Relaxed structures from a DFT study of these cases:
- the reaction Zr* + F* + Hhfac(g) → Zr(hfac)* + HF(g) at a top Zr atom (originally bonded to already come out onto the surface, 6.4 Å from its site, and has 6 F) on fluorinated monoclinic ZrO2(-111), with 18.0 F per nm²
- the reaction Zr(hfac)* + 3 F* → Zr vacancy + ZrF3(hfac)(g) at a top Zr atom (originally bonded to already come out onto the surface, 6.4 Å from its site, and has 6 F) on fluorinated monoclinic ZrO2(-111), with 18.0 F per nm²
- the reaction Zr* + 4 F* → Zr vacancy + ZrF4(g) at a top Zr atom (originally bonded to already come out onto the surface, 6.4 Å from its site, and has 6 F) on fluorinated monoclinic ZrO2(-111), with 18.0 F per nm²
- the reaction Zr* + 4 F* + Hhfac(g) → Zr vacancy + ZrF3(hfac)(g) + HF(g) at a top Zr atom (originally bonded to already come out onto the surface, 6.4 Å from its site, and has 6 F) on fluorinated monoclinic ZrO2(-111), with 18.0 F per nm²
- a top Zr atom (originally bonded to already come out onto the surface, 6.4 Å from its site, and has 6 F) carrying 1 hfac (the surface has 1 F fewer) on fluorinated monoclinic ZrO2(-111), with 18.0 F per nm²

They can include metastable forms and reference structures, such as a clean host or a free molecule. Learned potentials proposed many of the starting structures, and made any amorphous part.

A slab (C5F53HO50Zr36), relaxed in r2SCAN+rVV10 with the first 48 atoms held:
145
Lattice="11.9703 0 0 -4.9808 11.1149 0 0 0 30" pbc="T T F"
F 9.416 1.998 6.005
F 3.769 5.708 6.004
F -1.879 9.416 6
F 6.556 1.361 6.582
F 0.907 5.067 6.582
F 7.224 8.771 6.582
F 2.499 2.951 6.812
F 8.819 6.657 6.812
F 3.168 10.36 6.813
F -0.054 2.424 6.918
F 6.268 6.127 6.92
F 0.618 9.832 6.919
F 1.662 0.015 7.116
F 7.983 3.722 7.116
F 2.332 7.427 7.116
F 10.669 0.321 7.457
F 5.018 4.027 7.457
F -0.633 7.733 7.457
Zr 9.733 2.516 7.792
Zr 4.082 6.221 7.793
Zr -1.568 9.925 7.79
O 4.276 0.652 7.855
O -1.375 4.358 7.854
O 4.945 8.062 7.856
Zr 6.382 0.217 8.083
Zr 0.73 3.923 8.081
Zr 7.05 7.628 8.082
Zr 3.832 2.529 8.253
Zr -1.818 6.235 8.253
Zr 4.502 9.94 8.254
F 8.421 0.907 8.529
F 2.77 4.612 8.528
F -2.88 8.319 8.529
Zr 0.496 0.382 8.725
Zr 6.815 4.087 8.724
Zr 1.165 7.793 8.724
F 1.828 2.098 8.913
F 8.149 5.802 8.914
F 2.499 9.507 8.915
O 5.924 2.207 8.965
O 0.273 5.912 8.964
O 6.593 9.617 8.966
O -0.662 2.122 9.224
O 5.658 5.827 9.225
O 0.008 9.533 9.225
O 8.57 3.279 9.473
O 2.92 6.984 9.473
O -2.73 10.69 9.473
O 3.852 2.968 10.192
O -1.797 6.674 10.214
O 4.525 10.372 10.201
O 6.661 0.238 10.511
O 0.999 3.953 10.519
O 7.339 7.661 10.548
O 0.23 0.288 10.84
O 6.542 3.995 10.837
O 0.893 7.701 10.845
Zr 5.563 2.015 11.121
Zr -0.109 5.739 11.167
Zr 6.22 9.439 11.15
O 4.244 0.466 11.283
Zr -0.286 2.367 11.314
O -1.404 4.162 11.32
Zr 6.043 6.084 11.337
O 4.912 7.878 11.306
Zr 0.392 9.778 11.332
O 9.721 1.735 11.537
Zr 8.599 3.526 11.529
Zr 2.957 7.243 11.546
Zr -2.686 10.959 11.531
O 4.083 5.445 11.573
O -1.575 9.153 11.573
Zr 2.778 3.884 11.737
Zr 8.444 0.172 11.761
Zr -2.841 7.575 11.792
O 1.761 1.915 12.037
O 8.107 5.598 12.029
O 2.462 9.314 12.029
O 7.315 1.946 12.363
O 1.683 5.663 12.369
O -3.97 9.383 12.405
O 4.473 2.911 12.671
O 5.175 10.362 12.701
O -1.19 6.597 12.751
O -0.281 2.604 13.4
O 6.107 6.429 13.393
O 0.44 10.116 13.38
O 8.943 3.698 13.64
O 2.639 0.11 13.652
O 3.291 7.471 13.695
O 8.048 0.001 13.909
O 2.412 3.686 13.877
F 6.48 3.835 13.932
O -3.246 7.388 13.949
F 0.821 7.563 13.903
Zr 1.498 1.84 14.141
Zr 7.82 5.529 14.104
Zr 2.162 9.248 14.118
F 0.176 0.086 14.201
F 5.553 1.303 14.37
F -0.015 4.96 14.404
F 6.213 8.8 14.474
Zr 4.492 3.35 14.619
Zr -3.602 9.383 14.666
Zr 5.106 10.781 14.72
Zr 7.606 2.011 14.762
Zr 2.058 5.694 14.756
Zr -1.068 7.06 14.79
O -1.536 8.975 14.824
O 4.169 5.251 14.878
O 9.697 1.589 14.983
Zr -1.417 3.393 15.025
Zr -0.734 10.824 15.104
F -2.321 5.437 15.216
Zr 4.955 7.126 15.152
F 3.282 1.865 15.435
F 3.891 9.252 15.44
F 0.981 9.555 15.742
F 0.345 2.329 15.767
F 6.714 5.91 15.758
F 5.869 2.975 16.049
F 8.416 3.478 15.992
F 0.562 6.622 15.998
F -2.825 10.804 15.977
F 2.98 7.029 16.071
F 7.471 0.851 16.271
F 2.032 4.479 16.25
F 7.981 8.441 16.266
F 6.074 10.599 16.371
F 4.617 0.214 16.885
O -1.111 4.147 16.95
O -1.664 7.172 16.874
F 5.344 7.645 16.922
F 9.92 1.982 17.985
C -1.826 4.339 17.986
C -2.102 6.826 17.987
F -2.235 9.162 18.402
C -2.263 5.534 18.519
C 9.8 3.056 18.772
C -2.543 7.982 18.92
F 8.11 7.922 19.134
F 8.557 3.093 19.254
H 9.195 5.476 19.47
F 10.647 2.917 19.801
F -1.925 7.863 20.108

A slab (C5F53HO50Zr36), relaxed in r2SCAN+rVV10 with the first 48 atoms held:
145
Lattice="11.9703 0 0 -4.9808 11.1149 0 0 0 30" pbc="T T F"
F 9.416 1.998 6.005
F 3.769 5.708 6.004
F -1.879 9.416 6
F 6.556 1.361 6.582
F 0.907 5.067 6.582
F 7.224 8.771 6.582
F 2.499 2.951 6.812
F 8.819 6.657 6.812
F 3.168 10.36 6.813
F -0.054 2.424 6.918
F 6.268 6.127 6.92
F 0.618 9.832 6.919
F 1.662 0.015 7.116
F 7.983 3.722 7.116
F 2.332 7.427 7.116
F 10.669 0.321 7.457
F 5.018 4.027 7.457
F -0.633 7.733 7.457
Zr 9.733 2.516 7.792
Zr 4.082 6.221 7.793
Zr -1.568 9.925 7.79
O 4.276 0.652 7.855
O -1.375 4.358 7.854
O 4.945 8.062 7.856
Zr 6.382 0.217 8.083
Zr 0.73 3.923 8.081
Zr 7.05 7.628 8.082
Zr 3.832 2.529 8.253
Zr -1.818 6.235 8.253
Zr 4.502 9.94 8.254
F 8.421 0.907 8.529
F 2.77 4.612 8.528
F -2.88 8.319 8.529
Zr 0.496 0.382 8.725
Zr 6.815 4.087 8.724
Zr 1.165 7.793 8.724
F 1.828 2.098 8.913
F 8.149 5.802 8.914
F 2.499 9.507 8.915
O 5.924 2.207 8.965
O 0.273 5.912 8.964
O 6.593 9.617 8.966
O -0.662 2.122 9.224
O 5.658 5.827 9.225
O 0.008 9.533 9.225
O 8.57 3.279 9.473
O 2.92 6.984 9.473
O -2.73 10.69 9.473
O 3.85 2.971 10.192
O -1.798 6.675 10.217
O 4.528 10.37 10.197
O 6.657 0.234 10.498
O 0.997 3.959 10.52
O 7.34 7.655 10.545
O 0.227 0.286 10.839
O 6.543 3.996 10.835
O 0.894 7.702 10.844
Zr 5.556 2.015 11.117
Zr 6.235 9.428 11.134
Zr -0.115 5.742 11.168
O 4.245 0.463 11.279
Zr -0.284 2.369 11.317
O -1.406 4.163 11.32
Zr 6.043 6.077 11.335
O 4.918 7.878 11.312
Zr 0.389 9.775 11.331
O 9.724 1.73 11.546
Zr 8.6 3.523 11.529
Zr 2.958 7.246 11.544
Zr -2.689 10.958 11.54
O 4.078 5.447 11.566
O -1.571 9.153 11.576
Zr 8.425 0.176 11.739
Zr 2.774 3.888 11.738
Zr -2.844 7.583 11.809
O 1.759 1.921 12.03
O 8.114 5.592 12.034
O 2.46 9.319 12.031
O 7.31 1.944 12.344
O 1.682 5.67 12.373
O -3.964 9.377 12.4
O 4.475 2.916 12.67
O 5.155 10.352 12.679
O -1.192 6.608 12.76
O -0.272 2.639 13.401
O 6.089 6.371 13.39
O 0.446 10.11 13.385
O 2.681 0.147 13.641
O 8.949 3.669 13.648
O 3.301 7.482 13.693
O 8.065 0.013 13.897
O 2.417 3.692 13.878
F 6.495 3.81 13.94
F 0.821 7.575 13.906
F 0.187 0.124 13.986
O -3.268 7.388 13.955
Zr 1.517 1.843 14.141
Zr 7.824 5.52 14.104
Zr 2.178 9.256 14.127
F 5.568 1.303 14.372
F -0.014 4.974 14.411
F 6.206 8.727 14.358
Zr 4.503 3.349 14.617
Zr 5.16 10.778 14.634
Zr 7.62 1.996 14.777
Zr 2.043 5.702 14.761
Zr -1.084 7.079 14.793
Zr -3.692 9.388 14.753
O 4.15 5.244 14.91
O -1.589 8.986 14.862
O 9.732 1.552 15.029
Zr -1.405 3.385 15.022
Zr 4.951 7.108 15.137
Zr -0.742 10.818 15.077
F -2.314 5.431 15.209
F 3.292 1.882 15.446
F 3.948 9.293 15.43
F 0.989 9.552 15.74
F 0.345 2.275 15.763
F 6.704 5.887 15.756
F 8.44 3.456 16.003
F 0.553 6.648 15.999
F -2.882 10.853 15.954
F 5.876 2.97 16.056
F 2.971 7.064 16.058
F 6.463 10.422 16.092
F 7.466 0.837 16.281
F 1.989 4.494 16.257
F 8.008 8.315 16.287
F 4.577 0.184 16.874
O -1.068 4.131 16.94
O -1.66 7.132 16.891
F 5.361 7.674 16.892
C -1.667 4.321 18.048
C -2.03 6.794 18.027
F 9.861 2.002 18.08
F -2.216 9.132 18.408
C -2.105 5.507 18.596
C 10.155 3.035 18.882
C -2.474 7.952 18.955
F 8.185 7.858 19.203
F -0.652 2.769 19.49
H 9.442 5.452 19.589
F 9.205 3.13 19.811
F -1.824 7.876 20.128

A slab (C5F53HO50Zr36), relaxed in r2SCAN+rVV10 with the first 48 atoms held:
145
Lattice="11.9703 0 0 -4.9808 11.1149 0 0 0 30" pbc="T T F"
F 9.416 1.998 6.005
F 3.769 5.708 6.004
F -1.879 9.416 6
F 6.556 1.361 6.582
F 0.907 5.067 6.582
F 7.224 8.771 6.582
F 2.499 2.951 6.812
F 8.819 6.657 6.812
F 3.168 10.36 6.813
F -0.054 2.424 6.918
F 6.268 6.127 6.92
F 0.618 9.832 6.919
F 1.662 0.015 7.116
F 7.983 3.722 7.116
F 2.332 7.427 7.116
F 10.669 0.321 7.457
F 5.018 4.027 7.457
F -0.633 7.733 7.457
Zr 9.733 2.516 7.792
Zr 4.082 6.221 7.793
Zr -1.568 9.925 7.79
O 4.276 0.652 7.855
O -1.375 4.358 7.854
O 4.945 8.062 7.856
Zr 6.382 0.217 8.083
Zr 0.73 3.923 8.081
Zr 7.05 7.628 8.082
Zr 3.832 2.529 8.253
Zr -1.818 6.235 8.253
Zr 4.502 9.94 8.254
F 8.421 0.907 8.529
F 2.77 4.612 8.528
F -2.88 8.319 8.529
Zr 0.496 0.382 8.725
Zr 6.815 4.087 8.724
Zr 1.165 7.793 8.724
F 1.828 2.098 8.913
F 8.149 5.802 8.914
F 2.499 9.507 8.915
O 5.924 2.207 8.965
O 0.273 5.912 8.964
O 6.593 9.617 8.966
O -0.662 2.122 9.224
O 5.658 5.827 9.225
O 0.008 9.533 9.225
O 8.57 3.279 9.473
O 2.92 6.984 9.473
O -2.73 10.69 9.473
O 3.854 2.949 10.198
O -1.804 6.672 10.2
O 4.518 10.36 10.219
O 6.673 0.237 10.543
O 1.002 3.948 10.509
O 7.319 7.671 10.525
O 0.221 0.288 10.844
O 6.543 3.981 10.841
O 0.888 7.691 10.838
Zr 5.568 2.011 11.123
Zr -0.115 5.735 11.144
Zr 6.22 9.435 11.154
O 4.262 0.458 11.324
Zr -0.293 2.365 11.327
O -1.405 4.163 11.288
Zr 6.033 6.071 11.329
O 4.914 7.871 11.329
Zr 0.392 9.763 11.342
O 9.718 1.736 11.51
Zr 8.615 3.544 11.543
O 4.057 5.43 11.54
Zr 2.951 7.236 11.53
O -1.586 9.148 11.54
Zr -2.691 10.944 11.538
Zr 2.769 3.876 11.727
Zr 8.444 0.16 11.795
Zr -2.869 7.59 11.759
O 1.783 1.91 12.022
O 8.078 5.626 12.001
O 2.447 9.28 12.045
O 7.338 1.952 12.398
O 1.649 5.65 12.379
O -3.982 9.388 12.394
O 4.494 2.935 12.678
O -1.18 6.626 12.706
O 5.143 10.336 12.753
O -0.22 2.683 13.404
O 6.023 6.292 13.391
O 0.378 9.939 13.409
O 2.664 0.094 13.646
O 9.029 3.902 13.648
O 3.289 7.397 13.654
O 2.435 3.697 13.892
O -3.283 7.4 13.889
O 2.975 11.01 13.912
F 0.142 0.165 14.035
F 6.526 3.788 13.974
Zr 1.539 1.823 14.117
Zr 7.816 5.547 14.114
F 0.798 7.423 14.126
Zr 2.137 9.153 14.161
F 5.534 1.225 14.322
F 6.217 8.636 14.338
O 9.607 1.582 14.361
F -0.138 5.015 14.529
Zr 4.523 3.355 14.619
Zr 7.572 1.914 14.695
Zr 1.999 5.66 14.704
Zr -1.244 7.039 14.72
Zr 5.119 10.82 14.712
Zr -3.739 9.383 14.796
O 4.074 5.223 15.044
O -1.647 8.962 14.992
Zr -1.433 3.265 15.093
Zr 4.903 7.083 15.105
Zr -0.767 10.767 15.105
F 3.313 1.885 15.421
F 3.976 9.216 15.379
F -2.485 5.578 15.504
F 6.649 5.87 15.75
F 0.496 2.385 15.757
F 1.008 9.626 15.775
F 2.691 7.171 15.947
F 5.885 2.865 16.038
F 8.524 3.261 15.975
F 6.568 10.224 16.042
F -2.925 10.895 15.959
F 7.631 0.773 16.239
F 1.76 4.672 16.31
F -0.171 6.858 16.321
F 8.137 8.182 16.276
O 10.348 1.419 16.609
F 4.536 0.201 16.889
F 5.203 7.563 16.908
O -1.039 4.093 16.986
F 4.48 10.349 17.738
C 10.404 1.404 17.872
C -1.031 3.748 18.199
C 10.142 0.047 18.551
C 10.688 2.482 18.705
F 0.517 5.355 18.939
F -1.58 5.91 18.934
F 6.32 10.581 18.868
C -0.72 4.912 19.154
F 9.431 0.206 19.67
H 10.693 2.329 19.772
F -0.821 4.543 20.437

A slab (C5F53HO50Zr36), relaxed in r2SCAN+rVV10 with the first 48 atoms held:
145
Lattice="11.9703 0 0 -4.9808 11.1149 0 0 0 30" pbc="T T F"
F 9.416 1.998 6.005
F 3.769 5.708 6.004
F -1.879 9.416 6
F 6.556 1.361 6.582
F 0.907 5.067 6.582
F 7.224 8.771 6.582
F 2.499 2.951 6.812
F 8.819 6.657 6.812
F 3.168 10.36 6.813
F -0.054 2.424 6.918
F 6.268 6.127 6.92
F 0.618 9.832 6.919
F 1.662 0.015 7.116
F 7.983 3.722 7.116
F 2.332 7.427 7.116
F 10.669 0.321 7.457
F 5.018 4.027 7.457
F -0.633 7.733 7.457
Zr 9.733 2.516 7.792
Zr 4.082 6.221 7.793
Zr -1.568 9.925 7.79
O 4.276 0.652 7.855
O -1.375 4.358 7.854
O 4.945 8.062 7.856
Zr 6.382 0.217 8.083
Zr 0.73 3.923 8.081
Zr 7.05 7.628 8.082
Zr 3.832 2.529 8.253
Zr -1.818 6.235 8.253
Zr 4.502 9.94 8.254
F 8.421 0.907 8.529
F 2.77 4.612 8.528
F -2.88 8.319 8.529
Zr 0.496 0.382 8.725
Zr 6.815 4.087 8.724
Zr 1.165 7.793 8.724
F 1.828 2.098 8.913
F 8.149 5.802 8.914
F 2.499 9.507 8.915
O 5.924 2.207 8.965
O 0.273 5.912 8.964
O 6.593 9.617 8.966
O -0.662 2.122 9.224
O 5.658 5.827 9.225
O 0.008 9.533 9.225
O 8.57 3.279 9.473
O 2.92 6.984 9.473
O -2.73 10.69 9.473
O 3.854 2.952 10.201
O -1.801 6.671 10.196
O 4.517 10.363 10.217
O 6.669 0.243 10.544
O 1.004 3.941 10.505
O 7.316 7.667 10.512
O 0.223 0.289 10.842
O 6.544 3.982 10.841
O 0.885 7.691 10.836
Zr 5.561 2.016 11.128
Zr -0.1 5.724 11.127
Zr 6.215 9.433 11.148
O 4.259 0.458 11.327
Zr -0.292 2.359 11.323
O -1.4 4.162 11.29
Zr 6.032 6.069 11.328
O 4.916 7.87 11.328
Zr 0.393 9.765 11.345
O 9.715 1.737 11.506
Zr 8.617 3.546 11.543
O 4.063 5.432 11.543
Zr 2.947 7.235 11.539
O -1.583 9.142 11.547
Zr -2.691 10.939 11.537
Zr 2.769 3.886 11.742
Zr -2.883 7.591 11.741
Zr 8.439 0.166 11.792
O 1.795 1.905 12.022
O 8.079 5.63 12.002
O 2.445 9.286 12.039
O 7.337 1.958 12.4
O 1.653 5.648 12.362
O -3.986 9.382 12.375
O 4.488 2.943 12.689
O -1.191 6.616 12.69
O 5.143 10.338 12.748
O -0.229 2.633 13.395
O 6.035 6.294 13.397
O 0.385 9.965 13.411
O 9.041 3.915 13.646
O 2.657 0.06 13.66
O 3.311 7.423 13.655
O 2.415 3.706 13.904
O -3.263 7.408 13.879
O 2.976 11.014 13.911
F 0.16 0.142 14.035
F 6.526 3.794 13.983
F 0.816 7.452 13.98
Zr 1.545 1.819 14.106
Zr 7.83 5.553 14.123
Zr 2.153 9.158 14.159
F 5.531 1.235 14.327
F 6.229 8.646 14.339
O 9.597 1.576 14.37
F -0.14 4.945 14.433
Zr 4.508 3.372 14.631
Zr 7.559 1.915 14.702
Zr -1.192 7.025 14.65
Zr 5.134 10.812 14.702
Zr 1.934 5.669 14.803
Zr -3.72 9.371 14.805
O -1.607 8.916 15.03
Zr -1.434 3.249 15.081
O 4.046 5.236 15.06
Zr 4.904 7.08 15.09
Zr -0.753 10.754 15.102
F 3.309 1.874 15.411
F 3.983 9.232 15.39
F -2.438 5.615 15.501
F 0.487 2.355 15.747
F 6.658 5.86 15.752
F 1.005 9.576 15.775
F 5.868 2.881 16.047
F 8.519 3.28 15.965
F 2.697 7.196 15.954
F 6.577 10.236 16.048
F -2.879 10.844 15.992
F 0.154 6.662 16.099
F 7.603 0.78 16.247
F 1.81 4.575 16.348
F 8.125 8.173 16.281
O 10.334 1.433 16.624
F 4.597 0.223 16.866
F 5.207 7.562 16.895
O -1.017 4.099 16.959
F 4.481 10.369 17.774
C 10.392 1.432 17.885
C -1.03 3.775 18.18
C 10.145 0.077 18.574
C 10.672 2.522 18.705
F -1.467 5.998 18.803
F 6.333 10.623 18.88
F 0.579 5.3 18.964
C -0.7 4.949 19.113
F 9.448 0.237 19.703
H 10.669 2.387 19.775
F -0.906 4.64 20.398

A slab (C5F53HO50Zr36), relaxed in r2SCAN+rVV10 with the first 48 atoms held:
145
Lattice="11.9703 0 0 -4.9808 11.1149 0 0 0 30" pbc="T T F"
F 9.416 1.998 6.005
F 3.769 5.708 6.004
F -1.879 9.416 6
F 6.556 1.361 6.582
F 0.907 5.067 6.582
F 7.224 8.771 6.582
F 2.499 2.951 6.812
F 8.819 6.657 6.812
F 3.168 10.36 6.813
F -0.054 2.424 6.918
F 6.268 6.127 6.92
F 0.618 9.832 6.919
F 1.662 0.015 7.116
F 7.983 3.722 7.116
F 2.332 7.427 7.116
F 10.669 0.321 7.457
F 5.018 4.027 7.457
F -0.633 7.733 7.457
Zr 9.733 2.516 7.792
Zr 4.082 6.221 7.793
Zr -1.568 9.925 7.79
O 4.276 0.652 7.855
O -1.375 4.358 7.854
O 4.945 8.062 7.856
Zr 6.382 0.217 8.083
Zr 0.73 3.923 8.081
Zr 7.05 7.628 8.082
Zr 3.832 2.529 8.253
Zr -1.818 6.235 8.253
Zr 4.502 9.94 8.254
F 8.421 0.907 8.529
F 2.77 4.612 8.528
F -2.88 8.319 8.529
Zr 0.496 0.382 8.725
Zr 6.815 4.087 8.724
Zr 1.165 7.793 8.724
F 1.828 2.098 8.913
F 8.149 5.802 8.914
F 2.499 9.507 8.915
O 5.924 2.207 8.965
O 0.273 5.912 8.964
O 6.593 9.617 8.966
O -0.662 2.122 9.224
O 5.658 5.827 9.225
O 0.008 9.533 9.225
O 8.57 3.279 9.473
O 2.92 6.984 9.473
O -2.73 10.69 9.473
O 3.84 2.969 10.206
O -1.809 6.65 10.198
O 4.533 10.391 10.204
O 6.666 0.251 10.549
O 0.99 3.917 10.508
O 7.351 7.644 10.557
O 0.23 0.304 10.823
O 6.556 4.004 10.825
O 0.883 7.71 10.835
Zr 5.535 2.042 11.147
Zr -0.069 5.722 11.134
O 4.917 7.859 11.216
Zr 6.201 9.429 11.155
O 4.246 0.466 11.28
Zr -0.265 2.353 11.284
Zr 0.394 9.775 11.349
O -1.397 4.151 11.362
Zr 6.032 6.074 11.354
Zr 8.619 3.545 11.491
Zr -2.679 11.005 11.513
O 9.738 1.742 11.608
O 4.106 5.432 11.612
Zr 2.956 7.241 11.552
O -1.578 9.158 11.589
Zr 8.453 0.142 11.773
Zr 2.782 3.874 11.822
Zr -2.854 7.567 11.757
O 2.438 9.318 12.045
O 1.743 1.915 12.098
O 8.102 5.568 12.11
O 1.691 5.664 12.28
O 7.337 2.003 12.359
O -3.952 9.419 12.363
O 4.469 2.903 12.7
O -1.181 6.619 12.659
O 5.198 10.261 12.723
F -0.288 2.602 13.374
O 6.084 6.536 13.418
O 0.471 10.147 13.42
O 3.403 7.555 13.598
F 8.853 3.699 13.713
O -2.255 11.113 13.67
O 8.119 0.023 13.874
O -3.244 7.461 13.921
O 2.415 3.733 13.982
F 0.851 7.55 13.982
Zr 7.685 5.521 14.202
Zr 2.23 9.205 14.173
O 0.235 0.121 14.284
Zr 1.435 1.787 14.303
O 6.462 3.89 14.296
F 0.023 5.083 14.314
Zr -3.466 9.516 14.453
Zr 7.527 1.997 14.571
Zr -1.172 6.928 14.634
O 5.629 1.423 14.69
Zr 4.524 3.375 14.709
Zr 5.288 10.935 14.749
F 6.501 8.866 14.909
F 9.659 1.729 14.971
Zr 1.9 5.638 14.976
O -1.467 8.899 14.957
O 4.062 5.344 15.087
Zr 4.879 7.181 15.132
Zr -0.618 10.855 15.076
F 4.062 9.3 15.32
F 3.25 1.756 15.402
F 9.443 5.579 15.435
F 6.756 6.269 15.838
F 1.031 9.669 15.794
F 0.594 2.369 15.891
F 2.62 7.392 15.855
F 0.152 6.64 16.139
F -2.762 10.636 16.063
F 7.576 0.628 16.254
F 7.534 2.994 16.436
F 1.895 4.652 16.566
F 5.718 10.838 16.613
F 5.045 3.082 16.723
F 4.798 0.459 17.001
F 4.973 7.566 16.996
Zr 6.383 1.694 17.744
F 10.968 2.224 18.224
F 1.513 8.213 18.407
O 8.323 1.79 18.609
O 1.579 10.927 18.702
C 9.156 0.892 18.918
C 2.586 10.22 19.007
C 3.902 10.65 19.067
C 10.561 1.434 19.214
F 5.727 2.518 19.302
H 4.692 9.959 19.308
F 11.453 0.456 19.382
C 2.226 8.777 19.386
F 3.306 8.031 19.611
F 10.516 2.159 20.343
F 1.476 8.786 20.497

A slab (C5F53HO50Zr36), relaxed in r2SCAN+rVV10 with the first 48 atoms held:
145
Lattice="11.9703 0 0 -4.9808 11.1149 0 0 0 30" pbc="T T F"
F 9.416 1.998 6.005
F 3.769 5.708 6.004
F -1.879 9.416 6
F 6.556 1.361 6.582
F 0.907 5.067 6.582
F 7.224 8.771 6.582
F 2.499 2.951 6.812
F 8.819 6.657 6.812
F 3.168 10.36 6.813
F -0.054 2.424 6.918
F 6.268 6.127 6.92
F 0.618 9.832 6.919
F 1.662 0.015 7.116
F 7.983 3.722 7.116
F 2.332 7.427 7.116
F 10.669 0.321 7.457
F 5.018 4.027 7.457
F -0.633 7.733 7.457
Zr 9.733 2.516 7.792
Zr 4.082 6.221 7.793
Zr -1.568 9.925 7.79
O 4.276 0.652 7.855
O -1.375 4.358 7.854
O 4.945 8.062 7.856
Zr 6.382 0.217 8.083
Zr 0.73 3.923 8.081
Zr 7.05 7.628 8.082
Zr 3.832 2.529 8.253
Zr -1.818 6.235 8.253
Zr 4.502 9.94 8.254
F 8.421 0.907 8.529
F 2.77 4.612 8.528
F -2.88 8.319 8.529
Zr 0.496 0.382 8.725
Zr 6.815 4.087 8.724
Zr 1.165 7.793 8.724
F 1.828 2.098 8.913
F 8.149 5.802 8.914
F 2.499 9.507 8.915
O 5.924 2.207 8.965
O 0.273 5.912 8.964
O 6.593 9.617 8.966
O -0.662 2.122 9.224
O 5.658 5.827 9.225
O 0.008 9.533 9.225
O 8.57 3.279 9.473
O 2.92 6.984 9.473
O -2.73 10.69 9.473
O 3.838 2.969 10.206
O -1.816 6.655 10.196
O 4.535 10.389 10.208
O 6.667 0.252 10.543
O 0.977 3.883 10.499
O 7.366 7.649 10.571
O 0.244 0.311 10.826
O 6.559 4 10.827
O 0.871 7.724 10.826
Zr 5.543 2.034 11.136
Zr -0.068 5.715 11.119
O 4.934 7.857 11.206
Zr 6.202 9.428 11.157
O 4.238 0.466 11.27
Zr -0.28 2.353 11.281
Zr 0.395 9.775 11.348
O -1.403 4.144 11.362
Zr 6.039 6.073 11.361
Zr 8.614 3.543 11.496
Zr -2.673 10.989 11.512
O 9.731 1.741 11.595
O 4.126 5.43 11.625
Zr 2.953 7.242 11.554
O -1.584 9.156 11.603
Zr 8.454 0.135 11.781
Zr 2.793 3.898 11.817
Zr -2.856 7.562 11.769
O 2.425 9.326 12.029
O 8.093 5.568 12.128
O 1.706 5.668 12.147
O 1.739 1.911 12.15
O 7.341 1.989 12.368
O -3.963 9.434 12.394
O 4.49 2.886 12.685
O -1.202 6.577 12.656
O 5.23 10.287 12.731
F -0.302 2.597 13.392
O 6.046 6.473 13.446
O 0.469 10.199 13.413
O 3.487 7.64 13.559
F 8.868 3.684 13.721
O -2.279 11.111 13.685
O -3.241 7.463 13.933
F 0.783 7.653 13.91
O 3.151 11.11 13.883
O 2.475 3.732 13.972
Zr 1.44 1.801 14.248
Zr 7.694 5.529 14.223
Zr 2.213 9.166 14.158
O 6.49 3.87 14.305
F 0.14 5.122 14.277
O 0.23 0.184 14.449
Zr -3.473 9.516 14.482
Zr 7.566 1.978 14.577
Zr -1.106 6.922 14.611
O 5.657 1.411 14.716
Zr 4.579 3.312 14.684
Zr 5.247 10.844 14.786
F 6.465 8.879 14.899
F 9.69 1.68 14.974
O -1.459 8.885 14.954
Zr 4.769 7.062 15.134
Zr -0.607 10.833 15.081
O 3.996 5.213 15.268
F 3.239 1.73 15.4
F -2.48 5.573 15.412
F 3.966 9.25 15.405
Zr 1.819 5.178 15.518
F 2.503 7.151 15.741
F 0.894 3.039 15.758
F 6.735 6.26 15.848
F 1.03 9.637 15.797
F -2.728 10.591 16.102
F 0.123 6.45 16.221
F 7.607 0.609 16.26
F 7.559 2.978 16.436
F 5.062 3.033 16.736
F 5.665 10.802 16.66
F 4.819 0.427 17.009
F 4.869 7.516 16.985
F 2.084 4.694 17.303
Zr 6.403 1.672 17.741
F -0.973 2.197 18.074
F 1.792 8.158 18.309
O 8.35 1.806 18.598
O 1.637 10.901 18.695
C 9.198 0.923 18.909
C 2.658 10.223 19.021
C 10.608 1.486 19.137
C 3.963 10.683 19.094
F 5.748 2.466 19.316
H 4.766 10.009 19.341
F 11.507 0.527 19.361
C 2.335 8.765 19.372
F 3.416 8.081 19.743
F 10.59 2.302 20.2
F 1.445 8.728 20.372
